Relaxed structures from a DFT study of the Hf vacancy on Al-terminated D022 Al3Hf(112)

They can include metastable forms and reference structures, such as a clean host or a free molecule. Learned potentials proposed many of the starting structures, and made any amorphous part.

A slab (60 Al and 19 Hf atoms), relaxed in r2SCAN with the first 32 atoms held:
79
Lattice="10.4496 5.5465 0 0 11.093 0 0 0 24" pbc="T T F"
Al 1.949 1.387 6.5
Al 4.562 2.773 6.5
Al 1.949 4.16 6.5
Al 7.174 4.16 6.5
Hf 4.562 5.546 6.5
Hf 9.786 5.546 6.5
Al 1.949 6.933 6.5
Al 7.174 6.933 6.5
Al 4.562 8.32 6.5
Al 9.786 8.32 6.5
Al 1.949 9.706 6.5
Al 7.174 9.706 6.5
Hf 4.562 11.093 6.5
Hf 9.786 11.093 6.5
Al 7.174 12.48 6.5
Al 9.786 13.866 6.5
Hf 0.809 2.773 8.85
Al 3.421 4.16 8.85
Al 0.809 5.546 8.85
Al 6.034 5.546 8.85
Al 3.421 6.933 8.85
Al 8.646 6.933 8.85
Hf 0.809 8.32 8.85
Hf 6.034 8.32 8.85
Al 3.421 9.706 8.85
Al 8.646 9.706 8.85
Al 0.809 11.093 8.85
Al 6.034 11.093 8.85
Al 3.421 12.48 8.85
Al 8.646 12.48 8.85
Hf 6.034 13.866 8.85
Al 8.646 15.253 8.85
Al 4.897 9.691 11.147
Al 4.897 12.495 11.147
Al 2.288 2.765 11.169
Al 4.911 4.14 11.157
Al 10.098 6.92 11.193
Al 4.911 6.953 11.157
Al 2.288 8.327 11.169
Al 7.533 8.316 11.183
Al 10.121 9.68 11.155
Hf 2.3 11.093 11.24
Al 10.12 12.506 11.155
Al 7.533 13.87 11.183
Al 10.098 15.266 11.193
Hf 2.311 5.546 11.318
Hf 7.521 5.546 11.259
Hf 7.534 11.093 11.314
Al 1.152 1.403 13.425
Al 4.24 5.546 13.424
Al 6.35 9.592 13.444
Al 1.151 9.69 13.424
Al 4.147 11.093 13.383
Al 9.514 11.093 13.402
Al 6.349 12.594 13.444
Hf 3.723 2.78 13.521
Al 1.194 3.992 13.471
Al 6.455 4.142 13.516
Al 6.455 6.951 13.516
Al 1.194 7.1 13.471
Hf 3.723 8.313 13.521
Hf 8.925 8.371 13.622
Hf 8.925 13.814 13.622
Al 9.022 5.546 13.695
Hf 7.63 11.093 15.449
Hf 2.389 5.546 15.471
Hf 2.372 11.092 15.521
Al 10.298 6.896 15.712
Al 10.298 15.288 15.712
Al 4.789 4.186 15.846
Al 4.788 6.907 15.846
Al 7.057 8.267 15.782
Al 4.877 9.782 15.769
Al 10.248 9.76 15.773
Al 4.876 12.405 15.77
Al 10.248 12.425 15.773
Al 7.058 13.918 15.781
Al 2.207 2.786 15.964
Al 2.206 8.305 15.965

A slab (60 Al and 19 Hf atoms), relaxed in r2SCAN with the first 32 atoms held:
79
Lattice="10.4496 5.5465 0 0 11.093 0 0 0 24" pbc="T T F"
Al 1.949 1.387 6.5
Al 4.562 2.773 6.5
Al 1.949 4.16 6.5
Al 7.174 4.16 6.5
Hf 4.562 5.546 6.5
Hf 9.786 5.546 6.5
Al 1.949 6.933 6.5
Al 7.174 6.933 6.5
Al 4.562 8.32 6.5
Al 9.786 8.32 6.5
Al 1.949 9.706 6.5
Al 7.174 9.706 6.5
Hf 4.562 11.093 6.5
Hf 9.786 11.093 6.5
Al 7.174 12.48 6.5
Al 9.786 13.866 6.5
Hf 0.809 2.773 8.85
Al 3.421 4.16 8.85
Al 0.809 5.546 8.85
Al 6.034 5.546 8.85
Al 3.421 6.933 8.85
Al 8.646 6.933 8.85
Hf 0.809 8.32 8.85
Hf 6.034 8.32 8.85
Al 3.421 9.706 8.85
Al 8.646 9.706 8.85
Al 0.809 11.093 8.85
Al 6.034 11.093 8.85
Al 3.421 12.48 8.85
Al 8.646 12.48 8.85
Hf 6.034 13.866 8.85
Al 8.646 15.253 8.85
Al 4.908 4.125 11.15
Al 10.133 9.689 11.148
Al 10.124 12.487 11.138
Al 2.28 2.762 11.197
Al 10.122 6.928 11.193
Al 4.9 6.979 11.151
Al 2.288 8.333 11.181
Al 7.535 8.32 11.166
Al 4.872 9.725 11.196
Al 4.874 12.467 11.197
Al 7.514 13.858 11.161
Al 10.11 15.258 11.193
Hf 2.324 5.546 11.312
Hf 7.522 5.546 11.251
Hf 2.275 11.096 11.286
Hf 7.522 11.087 11.267
Al 4.297 5.563 13.375
Al 1.138 7.07 13.426
Al 6.359 9.637 13.437
Al 9.407 11.081 13.398
Al 6.364 12.514 13.44
Al 1.163 4.033 13.451
Al 6.51 4.105 13.516
Al 6.501 6.97 13.531
Hf 8.955 8.347 13.545
Al 1.112 9.731 13.526
Hf 8.944 13.797 13.503
Al 1.124 1.369 13.573
Hf 3.741 2.844 13.594
Al 9.074 5.54 13.648
Hf 3.679 8.293 13.59
Al 3.765 11.115 13.693
Hf 2.425 5.581 15.427
Hf 7.596 11.052 15.527
Al 1.93 2.712 15.746
Al 5.03 9.745 15.721
Al 5.036 12.418 15.728
Al 10.145 12.408 15.745
Al 4.931 4.207 15.814
Al 4.874 6.935 15.816
Al 1.873 8.389 15.761
Al 10.19 9.797 15.775
Al 9.891 15.249 15.849
Al 7.274 8.219 15.917
Al 7.319 13.863 15.855
Al 7.393 5.517 15.983
Hf 9.848 6.942 16.032

A slab (60 Al and 19 Hf atoms), relaxed in r2SCAN with the first 32 atoms held:
79
Lattice="10.4496 5.5465 0 0 11.093 0 0 0 24" pbc="T T F"
Al 1.949 1.387 6.5
Al 4.562 2.773 6.5
Al 1.949 4.16 6.5
Al 7.174 4.16 6.5
Hf 4.562 5.546 6.5
Hf 9.786 5.546 6.5
Al 1.949 6.933 6.5
Al 7.174 6.933 6.5
Al 4.562 8.32 6.5
Al 9.786 8.32 6.5
Al 1.949 9.706 6.5
Al 7.174 9.706 6.5
Hf 4.562 11.093 6.5
Hf 9.786 11.093 6.5
Al 7.174 12.48 6.5
Al 9.786 13.866 6.5
Hf 0.809 2.773 8.85
Al 3.421 4.16 8.85
Al 0.809 5.546 8.85
Al 6.034 5.546 8.85
Al 3.421 6.933 8.85
Al 8.646 6.933 8.85
Hf 0.809 8.32 8.85
Hf 6.034 8.32 8.85
Al 3.421 9.706 8.85
Al 8.646 9.706 8.85
Al 0.809 11.093 8.85
Al 6.034 11.093 8.85
Al 3.421 12.48 8.85
Al 8.646 12.48 8.85
Hf 6.034 13.866 8.85
Al 8.646 15.253 8.85
Al 10.118 12.493 11.148
Al 2.296 2.767 11.177
Al 4.904 4.147 11.17
Hf 7.521 5.543 11.213
Al 4.906 6.949 11.179
Al 10.107 6.931 11.162
Al 2.303 8.322 11.197
Al 7.522 8.305 11.18
Al 4.891 9.673 11.169
Al 10.124 9.691 11.155
Al 4.898 12.493 11.162
Al 7.541 13.863 11.172
Al 10.11 15.258 11.167
Hf 2.312 5.545 11.298
Hf 2.302 11.088 11.274
Hf 7.517 11.079 11.31
Al 1.137 1.443 13.413
Al 1.157 7.051 13.448
Al 1.105 9.682 13.442
Al 4.212 11.082 13.406
Al 9.447 11.099 13.402
Al 1.193 4.05 13.468
Al 6.477 4.158 13.526
Al 4.231 5.556 13.461
Al 9.116 5.579 13.525
Al 6.472 6.906 13.544
Al 6.375 9.532 13.488
Al 6.394 12.612 13.458
Hf 3.729 2.776 13.555
Hf 3.699 8.295 13.64
Hf 8.946 8.379 13.571
Hf 8.94 13.843 13.574
Hf 2.395 5.595 15.51
Hf 2.365 11.123 15.486
Hf 7.6 11.067 15.485
Al 10.244 6.93 15.713
Al 1.895 8.366 15.848
Al 4.927 9.802 15.788
Al 10.22 9.769 15.765
Al 4.931 12.427 15.786
Al 10.115 12.421 15.812
Al 10.1 15.387 15.785
Al 4.829 4.26 15.873
Al 7.534 5.562 15.948
Al 7.121 8.226 15.85
Al 7.182 13.898 15.87
Al 2.156 2.819 15.951

A slab (120 Al and 40 Hf atoms), relaxed in r2SCAN with the first 64 atoms held:
160
Lattice="10.4496 -11.093 0 10.4496 11.093 0 0 0 24" pbc="T T F"
Al 9.786 -8.32 6.5
Al 7.174 -6.933 6.5
Al 12.399 -6.933 6.5
Hf 9.786 -5.547 6.5
Hf 15.011 -5.547 6.5
Al 7.174 -4.16 6.5
Al 12.399 -4.16 6.5
Al 4.562 -2.773 6.5
Al 9.786 -2.773 6.5
Al 15.011 -2.773 6.5
Al 1.949 -1.387 6.5
Al 7.174 -1.387 6.5
Al 12.399 -1.387 6.5
Al 17.624 -1.387 6.5
Hf 4.562 0 6.5
Hf 9.786 0 6.5
Hf 15.011 0 6.5
Hf 20.236 0 6.5
Al 1.949 1.387 6.5
Al 7.174 1.387 6.5
Al 12.399 1.387 6.5
Al 17.624 1.387 6.5
Al 4.562 2.773 6.5
Al 9.786 2.773 6.5
Al 15.011 2.773 6.5
Al 7.174 4.16 6.5
Al 12.399 4.16 6.5
Hf 9.786 5.546 6.5
Hf 15.011 5.546 6.5
Al 7.174 6.933 6.5
Al 12.399 6.933 6.5
Al 9.786 8.32 6.5
Hf 11.258 -8.32 8.85
Al 8.646 -6.933 8.85
Al 13.871 -6.933 8.85
Al 6.034 -5.546 8.85
Al 11.258 -5.547 8.85
Al 8.646 -4.16 8.85
Al 13.871 -4.16 8.85
Hf 6.034 -2.773 8.85
Hf 11.258 -2.773 8.85
Hf 16.483 -2.773 8.85
Al 3.421 -1.387 8.85
Al 8.646 -1.387 8.85
Al 13.871 -1.387 8.85
Al 19.096 -1.387 8.85
Al 0.809 0 8.85
Al 6.034 0 8.85
Al 11.258 0 8.85
Al 16.483 0 8.85
Al 3.421 1.387 8.85
Al 8.646 1.387 8.85
Al 13.871 1.387 8.85
Al 19.096 1.387 8.85
Hf 6.034 2.773 8.85
Hf 11.258 2.773 8.85
Hf 16.483 2.773 8.85
Al 8.646 4.16 8.85
Al 13.871 4.16 8.85
Al 6.034 5.546 8.85
Al 11.258 5.546 8.85
Al 8.646 6.933 8.85
Al 13.871 6.933 8.85
Hf 11.258 8.32 8.85
Al 10.125 -9.688 11.153
Al 12.757 -8.32 11.181
Al 10.125 -6.951 11.153
Al 4.9 -4.142 11.153
Al 10.125 -4.142 11.153
Al 15.35 -4.142 11.153
Al 7.532 -2.773 11.181
Al 12.757 -2.773 11.181
Al 17.982 -2.773 11.181
Al 4.9 -1.405 11.153
Al 10.125 -1.405 11.153
Al 15.35 -1.405 11.153
Al 4.9 1.405 11.153
Al 10.125 1.405 11.153
Al 15.35 1.405 11.153
Al 7.532 2.773 11.181
Al 12.757 2.773 11.181
Al 17.982 2.773 11.181
Al 4.9 4.142 11.153
Al 10.125 4.142 11.153
Al 15.35 4.142 11.153
Al 10.125 6.951 11.153
Al 12.757 8.32 11.181
Al 10.125 9.688 11.153
Hf 7.533 -5.546 11.281
Hf 12.758 -5.547 11.281
Hf 2.308 0 11.281
Hf 7.533 0 11.281
Hf 12.758 0 11.281
Hf 17.983 0 11.281
Hf 7.533 5.546 11.281
Hf 12.758 5.546 11.281
Al 9.458 -5.547 13.388
Al 14.683 -5.547 13.388
Al 4.233 0 13.388
Al 9.458 0 13.388
Al 14.683 0 13.388
Al 19.908 0 13.388
Al 9.458 5.546 13.388
Al 14.683 5.546 13.388
Al 11.643 -9.606 13.457
Al 11.643 -7.033 13.457
Al 6.418 -4.06 13.457
Al 11.643 -4.06 13.457
Al 16.868 -4.06 13.457
Al 6.418 -1.487 13.457
Al 11.643 -1.487 13.457
Al 16.868 -1.487 13.457
Al 6.418 1.487 13.457
Al 11.643 1.487 13.457
Al 16.868 1.487 13.457
Al 6.418 4.06 13.457
Al 11.643 4.06 13.457
Al 16.868 4.06 13.457
Al 11.643 7.033 13.457
Al 11.643 9.606 13.457
Hf 8.944 -8.32 13.592
Hf 3.719 -2.773 13.592
Hf 8.944 -2.773 13.592
Hf 14.169 -2.773 13.592
Hf 3.719 2.773 13.592
Hf 8.944 2.773 13.592
Hf 14.169 2.773 13.592
Hf 8.944 8.32 13.592
Hf 7.647 -5.546 15.473
Hf 12.872 -5.547 15.473
Hf 2.422 0 15.473
Hf 7.647 0 15.473
Hf 12.872 0 15.473
Hf 18.097 0 15.473
Hf 7.647 5.546 15.473
Hf 12.872 5.546 15.473
Al 10.201 -9.774 15.767
Al 10.201 -6.865 15.767
Al 4.976 -4.228 15.767
Al 10.201 -4.228 15.767
Al 15.425 -4.228 15.767
Al 4.976 -1.319 15.767
Al 10.201 -1.319 15.767
Al 15.425 -1.319 15.767
Al 4.976 1.319 15.767
Al 10.201 1.319 15.767
Al 15.425 1.319 15.767
Al 4.976 4.228 15.767
Al 10.201 4.228 15.767
Al 15.425 4.228 15.767
Al 10.201 6.865 15.767
Al 10.201 9.774 15.767
Al 12.52 -8.32 15.923
Al 7.295 -2.773 15.923
Al 12.52 -2.773 15.923
Al 17.745 -2.773 15.923
Al 7.295 2.773 15.923
Al 12.52 2.773 15.923
Al 17.745 2.773 15.923
Al 12.52 8.32 15.923

A slab (120 Al and 39 Hf atoms), relaxed in r2SCAN with the first 64 atoms held:
159
Lattice="10.4496 -11.093 0 10.4496 11.093 0 0 0 24" pbc="T T F"
Al 9.786 -8.32 6.5
Al 7.174 -6.933 6.5
Al 12.399 -6.933 6.5
Hf 9.786 -5.547 6.5
Hf 15.011 -5.547 6.5
Al 7.174 -4.16 6.5
Al 12.399 -4.16 6.5
Al 4.562 -2.773 6.5
Al 9.786 -2.773 6.5
Al 15.011 -2.773 6.5
Al 1.949 -1.387 6.5
Al 7.174 -1.387 6.5
Al 12.399 -1.387 6.5
Al 17.624 -1.387 6.5
Hf 4.562 0 6.5
Hf 9.786 0 6.5
Hf 15.011 0 6.5
Hf 20.236 0 6.5
Al 1.949 1.387 6.5
Al 7.174 1.387 6.5
Al 12.399 1.387 6.5
Al 17.624 1.387 6.5
Al 4.562 2.773 6.5
Al 9.786 2.773 6.5
Al 15.011 2.773 6.5
Al 7.174 4.16 6.5
Al 12.399 4.16 6.5
Hf 9.786 5.546 6.5
Hf 15.011 5.546 6.5
Al 7.174 6.933 6.5
Al 12.399 6.933 6.5
Al 9.786 8.32 6.5
Hf 11.258 -8.32 8.85
Al 8.646 -6.933 8.85
Al 13.871 -6.933 8.85
Al 6.034 -5.546 8.85
Al 11.258 -5.547 8.85
Al 8.646 -4.16 8.85
Al 13.871 -4.16 8.85
Hf 6.034 -2.773 8.85
Hf 11.258 -2.773 8.85
Hf 16.483 -2.773 8.85
Al 3.421 -1.387 8.85
Al 8.646 -1.387 8.85
Al 13.871 -1.387 8.85
Al 19.096 -1.387 8.85
Al 0.809 0 8.85
Al 6.034 0 8.85
Al 11.258 0 8.85
Al 16.483 0 8.85
Al 3.421 1.387 8.85
Al 8.646 1.387 8.85
Al 13.871 1.387 8.85
Al 19.096 1.387 8.85
Hf 6.034 2.773 8.85
Hf 11.258 2.773 8.85
Hf 16.483 2.773 8.85
Al 8.646 4.16 8.85
Al 13.871 4.16 8.85
Al 6.034 5.546 8.85
Al 11.258 5.546 8.85
Al 8.646 6.933 8.85
Al 13.871 6.933 8.85
Hf 11.258 8.32 8.85
Al 15.343 -4.142 11.143
Al 15.343 4.141 11.143
Al 10.104 -9.724 11.193
Al 12.742 -8.331 11.177
Al 10.121 -6.969 11.153
Al 4.901 -4.143 11.153
Al 10.119 -4.147 11.153
Al 7.528 -2.782 11.184
Al 12.752 -2.775 11.169
Al 17.986 -2.758 11.181
Al 4.904 -1.404 11.151
Al 10.123 -1.406 11.158
Al 15.361 -1.403 11.166
Al 4.904 1.403 11.151
Al 10.123 1.406 11.158
Al 15.361 1.403 11.166
Al 7.528 2.782 11.184
Al 12.752 2.775 11.169
Al 17.986 2.758 11.181
Al 4.901 4.142 11.153
Al 10.119 4.146 11.153
Al 10.121 6.969 11.153
Al 12.742 8.331 11.177
Al 10.104 9.724 11.193
Hf 7.529 -5.566 11.295
Hf 12.747 -5.555 11.284
Hf 2.312 0 11.253
Hf 7.537 0 11.282
Hf 12.769 0 11.299
Hf 17.975 0 11.26
Hf 7.529 5.565 11.295
Hf 12.747 5.554 11.284
Al 11.601 -9.689 13.425
Al 9.484 -5.552 13.388
Al 14.661 -5.554 13.38
Al 16.822 -4.017 13.441
Al 4.206 0 13.387
Al 9.456 0 13.398
Al 14.668 0 13.437
Al 16.822 4.016 13.441
Al 9.484 5.551 13.388
Al 14.661 5.553 13.38
Al 11.601 9.689 13.425
Al 11.652 -7.086 13.458
Al 6.406 -4.073 13.462
Al 11.644 -4.057 13.462
Hf 14.164 -2.78 13.544
Al 6.404 -1.486 13.453
Al 11.639 -1.498 13.466
Al 16.903 -1.389 13.522
Al 16.903 1.388 13.522
Al 6.404 1.485 13.453
Al 11.639 1.497 13.466
Hf 14.164 2.779 13.544
Al 6.406 4.073 13.462
Al 11.644 4.056 13.462
Al 11.651 7.086 13.458
Hf 8.934 -8.283 13.62
Hf 3.729 -2.768 13.554
Hf 8.931 -2.788 13.601
Hf 3.729 2.767 13.554
Hf 8.931 2.787 13.601
Hf 8.934 8.283 13.62
Al 19.476 0 13.698
Hf 7.646 -5.593 15.461
Hf 12.86 -5.557 15.468
Hf 2.402 0 15.499
Hf 7.633 0 15.476
Hf 12.825 0 15.505
Hf 7.646 5.592 15.461
Hf 12.86 5.556 15.468
Al 10.303 -9.754 15.716
Al 10.303 9.754 15.716
Al 10.262 -6.884 15.758
Al 4.943 -4.221 15.769
Al 10.208 -4.231 15.774
Al 15.359 -4.245 15.761
Al 17.515 -2.681 15.783
Al 4.96 -1.323 15.765
Al 10.193 -1.332 15.763
Al 4.961 1.322 15.765
Al 10.193 1.331 15.763
Al 17.516 2.68 15.783
Al 4.943 4.22 15.768
Al 10.207 4.231 15.774
Al 15.359 4.245 15.761
Al 10.262 6.884 15.758
Al 12.631 -8.309 15.95
Al 7.271 -2.801 15.917
Al 12.574 -2.774 15.942
Al 15.227 -1.361 15.856
Al 15.228 1.36 15.855
Al 7.272 2.801 15.918
Al 12.573 2.773 15.941
Al 12.631 8.309 15.95

A slab (120 Al and 39 Hf atoms), relaxed in r2SCAN with the first 64 atoms held:
159
Lattice="10.4496 -11.093 0 10.4496 11.093 0 0 0 24" pbc="T T F"
Al 9.786 -8.32 6.5
Al 7.174 -6.933 6.5
Al 12.399 -6.933 6.5
Hf 9.786 -5.547 6.5
Hf 15.011 -5.547 6.5
Al 7.174 -4.16 6.5
Al 12.399 -4.16 6.5
Al 4.562 -2.773 6.5
Al 9.786 -2.773 6.5
Al 15.011 -2.773 6.5
Al 1.949 -1.387 6.5
Al 7.174 -1.387 6.5
Al 12.399 -1.387 6.5
Al 17.624 -1.387 6.5
Hf 4.562 0 6.5
Hf 9.786 0 6.5
Hf 15.011 0 6.5
Hf 20.236 0 6.5
Al 1.949 1.387 6.5
Al 7.174 1.387 6.5
Al 12.399 1.387 6.5
Al 17.624 1.387 6.5
Al 4.562 2.773 6.5
Al 9.786 2.773 6.5
Al 15.011 2.773 6.5
Al 7.174 4.16 6.5
Al 12.399 4.16 6.5
Hf 9.786 5.546 6.5
Hf 15.011 5.546 6.5
Al 7.174 6.933 6.5
Al 12.399 6.933 6.5
Al 9.786 8.32 6.5
Hf 11.258 -8.32 8.85
Al 8.646 -6.933 8.85
Al 13.871 -6.933 8.85
Al 6.034 -5.546 8.85
Al 11.258 -5.547 8.85
Al 8.646 -4.16 8.85
Al 13.871 -4.16 8.85
Hf 6.034 -2.773 8.85
Hf 11.258 -2.773 8.85
Hf 16.483 -2.773 8.85
Al 3.421 -1.387 8.85
Al 8.646 -1.387 8.85
Al 13.871 -1.387 8.85
Al 19.096 -1.387 8.85
Al 0.809 0 8.85
Al 6.034 0 8.85
Al 11.258 0 8.85
Al 16.483 0 8.85
Al 3.421 1.387 8.85
Al 8.646 1.387 8.85
Al 13.871 1.387 8.85
Al 19.096 1.387 8.85
Hf 6.034 2.773 8.85
Hf 11.258 2.773 8.85
Hf 16.483 2.773 8.85
Al 8.646 4.16 8.85
Al 13.871 4.16 8.85
Al 6.034 5.546 8.85
Al 11.258 5.546 8.85
Al 8.646 6.933 8.85
Al 13.871 6.933 8.85
Hf 11.258 8.32 8.85
Al 10.117 -4.146 11.149
Al 15.345 -4.134 11.134
Al 4.899 4.129 11.142
Al 10.118 4.136 11.15
Al 15.346 4.134 11.145
Al 10.126 -9.719 11.203
Al 12.731 -8.338 11.18
Al 10.122 -6.958 11.15
Al 4.9 -4.134 11.151
Al 7.51 -2.776 11.188
Al 12.748 -2.777 11.17
Al 17.991 -2.758 11.172
Al 4.876 -1.375 11.176
Al 10.122 -1.401 11.16
Al 15.37 -1.405 11.169
Hf 2.281 -0.002 11.238
Al 4.877 1.373 11.172
Al 10.121 1.393 11.16
Al 15.365 1.403 11.171
Al 7.511 2.767 11.182
Al 12.748 2.772 11.173
Al 17.995 2.76 11.175
Al 10.125 6.962 11.15
Al 12.754 8.329 11.171
Al 10.117 9.718 11.205
Hf 7.518 -5.559 11.301
Hf 12.752 -5.559 11.288
Hf 7.52 -0.006 11.276
Hf 12.774 -0.002 11.293
Hf 17.996 0.002 11.266
Hf 7.525 5.558 11.298
Hf 12.755 5.553 11.297
Al 11.631 -7.096 13.444
Al 9.458 -5.544 13.394
Al 14.716 -5.533 13.351
Al 11.627 -4.052 13.441
Al 16.842 -3.998 13.441
Al 6.332 -1.428 13.444
Al 9.407 -0.003 13.415
Al 14.68 -0.006 13.428
Al 6.338 1.422 13.436
Al 9.472 5.529 13.377
Al 14.706 5.533 13.384
Al 11.642 7.072 13.445
Al 6.417 -4.043 13.48
Al 11.617 -1.484 13.455
Al 16.937 -1.38 13.53
Al 16.919 1.375 13.525
Al 11.614 1.478 13.458
Hf 3.732 2.836 13.546
Al 6.422 4.033 13.459
Al 11.632 4.047 13.46
Al 16.852 3.991 13.469
Al 11.639 9.717 13.518
Al 11.628 -9.747 13.574
Hf 8.957 -8.309 13.585
Hf 3.722 -2.808 13.567
Hf 8.927 -2.775 13.584
Hf 14.158 -2.783 13.551
Al 3.832 0.021 13.572
Hf 8.93 2.771 13.576
Hf 14.15 2.771 13.559
Hf 8.96 8.264 13.582
Al 19.565 -0.006 13.68
Hf 12.892 -5.55 15.411
Hf 7.652 -5.591 15.492
Hf 7.562 -0.002 15.507
Hf 12.829 -0.005 15.487
Hf 12.871 5.537 15.455
Hf 7.647 5.575 15.452
Al 10.265 -6.826 15.75
Al 4.953 1.347 15.738
Al 5.005 4.227 15.745
Al 10.236 6.839 15.748
Al 12.493 -8.403 15.796
Al 4.974 -4.232 15.771
Al 10.202 -4.212 15.763
Al 15.39 -4.223 15.766
Al 17.589 -2.667 15.786
Al 15.269 -1.356 15.824
Al 4.941 -1.317 15.762
Al 10.173 -1.326 15.764
Al 10.166 1.322 15.77
Al 15.251 1.341 15.839
Al 17.613 2.618 15.839
Al 10.185 4.199 15.778
Al 15.4 4.205 15.784
Al 10.101 9.736 15.846
Al 7.308 -2.805 15.941
Al 12.555 -2.777 15.928
Al 7.333 2.803 15.946
Al 12.547 2.761 15.94
Al 12.474 8.306 15.852
Al 2.129 -0.021 15.992
Hf 9.996 -9.663 16.07

A slab (120 Al and 39 Hf atoms), relaxed in r2SCAN with the first 64 atoms held:
159
Lattice="10.4496 -11.093 0 10.4496 11.093 0 0 0 24" pbc="T T F"
Al 9.786 -8.32 6.5
Al 7.174 -6.933 6.5
Al 12.399 -6.933 6.5
Hf 9.786 -5.547 6.5
Hf 15.011 -5.547 6.5
Al 7.174 -4.16 6.5
Al 12.399 -4.16 6.5
Al 4.562 -2.773 6.5
Al 9.786 -2.773 6.5
Al 15.011 -2.773 6.5
Al 1.949 -1.387 6.5
Al 7.174 -1.387 6.5
Al 12.399 -1.387 6.5
Al 17.624 -1.387 6.5
Hf 4.562 0 6.5
Hf 9.786 0 6.5
Hf 15.011 0 6.5
Hf 20.236 0 6.5
Al 1.949 1.387 6.5
Al 7.174 1.387 6.5
Al 12.399 1.387 6.5
Al 17.624 1.387 6.5
Al 4.562 2.773 6.5
Al 9.786 2.773 6.5
Al 15.011 2.773 6.5
Al 7.174 4.16 6.5
Al 12.399 4.16 6.5
Hf 9.786 5.546 6.5
Hf 15.011 5.546 6.5
Al 7.174 6.933 6.5
Al 12.399 6.933 6.5
Al 9.786 8.32 6.5
Hf 11.258 -8.32 8.85
Al 8.646 -6.933 8.85
Al 13.871 -6.933 8.85
Al 6.034 -5.546 8.85
Al 11.258 -5.547 8.85
Al 8.646 -4.16 8.85
Al 13.871 -4.16 8.85
Hf 6.034 -2.773 8.85
Hf 11.258 -2.773 8.85
Hf 16.483 -2.773 8.85
Al 3.421 -1.387 8.85
Al 8.646 -1.387 8.85
Al 13.871 -1.387 8.85
Al 19.096 -1.387 8.85
Al 0.809 0 8.85
Al 6.034 0 8.85
Al 11.258 0 8.85
Al 16.483 0 8.85
Al 3.421 1.387 8.85
Al 8.646 1.387 8.85
Al 13.871 1.387 8.85
Al 19.096 1.387 8.85
Hf 6.034 2.773 8.85
Hf 11.258 2.773 8.85
Hf 16.483 2.773 8.85
Al 8.646 4.16 8.85
Al 13.871 4.16 8.85
Al 6.034 5.546 8.85
Al 11.258 5.546 8.85
Al 8.646 6.933 8.85
Al 13.871 6.933 8.85
Hf 11.258 8.32 8.85
Al 10.125 -6.947 11.146
Al 15.346 -4.139 11.143
Al 10.129 1.4 11.149
Al 4.896 4.116 11.147
Al 10.127 4.138 11.148
Al 10.122 6.954 11.138
Al 10.117 -9.708 11.196
Al 12.726 -8.339 11.195
Al 4.893 -4.12 11.164
Al 10.127 -4.148 11.151
Al 7.508 -2.774 11.187
Al 12.762 -2.778 11.178
Al 17.99 -2.767 11.151
Al 4.867 -1.365 11.202
Al 10.132 -1.408 11.151
Al 15.366 -1.403 11.158
Hf 17.984 0.004 11.24
Al 4.87 1.364 11.194
Al 15.356 1.409 11.158
Al 7.515 2.757 11.177
Al 12.753 2.782 11.172
Al 17.998 2.771 11.16
Al 15.344 4.148 11.153
Al 12.745 8.342 11.194
Al 10.109 9.717 11.195
Hf 12.765 -5.563 11.296
Hf 7.517 -5.549 11.291
Hf 2.268 0.005 11.292
Hf 7.534 -0.011 11.258
Hf 12.774 0.003 11.293
Hf 7.517 5.544 11.294
Hf 12.757 5.565 11.288
Al 11.609 -7.075 13.438
Al 9.432 -5.524 13.402
Al 14.748 -5.543 13.371
Al 11.636 -4.063 13.446
Al 16.861 -4.003 13.445
Al 11.636 -1.489 13.45
Al 6.358 -1.419 13.427
Al 9.445 0.002 13.385
Al 14.693 0 13.403
Al 6.366 1.388 13.422
Al 6.426 3.99 13.448
Al 9.451 5.52 13.367
Al 14.692 5.551 13.404
Al 11.603 7.068 13.439
Al 6.434 -4.039 13.483
Al 16.953 -1.393 13.517
Al 16.928 1.395 13.518
Al 11.632 1.502 13.451
Al 16.844 4.021 13.474
Al 11.651 4.079 13.471
Hf 8.941 8.247 13.524
Al 11.553 9.732 13.519
Al 11.55 -9.735 13.581
Hf 8.938 -8.268 13.556
Hf 3.684 -2.795 13.649
Hf 8.953 -2.763 13.562
Hf 14.18 -2.773 13.591
Hf 3.709 2.818 13.601
Hf 8.953 2.767 13.555
Hf 14.163 2.774 13.552
Al 3.741 0.01 13.735
Al 19.51 0.01 13.654
Hf 12.906 -5.565 15.42
Hf 7.625 5.531 15.439
Hf 7.644 -5.592 15.523
Hf 7.632 -0.013 15.487
Hf 12.849 0.003 15.47
Hf 12.862 5.608 15.496
Al 12.329 -8.415 15.743
Al 5.087 -1.337 15.724
Al 5.076 1.337 15.712
Al 5.036 4.197 15.745
Al 10.134 6.841 15.749
Al 10.221 -6.809 15.76
Al 5.037 -4.206 15.768
Al 10.194 -4.21 15.772
Al 15.429 -4.247 15.782
Al 10.194 -1.319 15.763
Al 15.325 -1.343 15.822
Al 10.197 1.334 15.756
Al 15.246 1.36 15.839
Al 10.18 4.203 15.766
Al 15.375 4.229 15.817
Al 12.242 8.423 15.767
Al 12.527 -2.79 15.922
Al 17.708 -2.77 15.862
Al 17.606 2.679 15.914
Al 7.397 2.778 15.94
Al 12.569 2.801 15.943
Al 9.854 9.741 15.857
Hf 9.768 -9.651 16.048
Al 7.412 -2.81 15.962
Al 17.797 -0.038 15.986
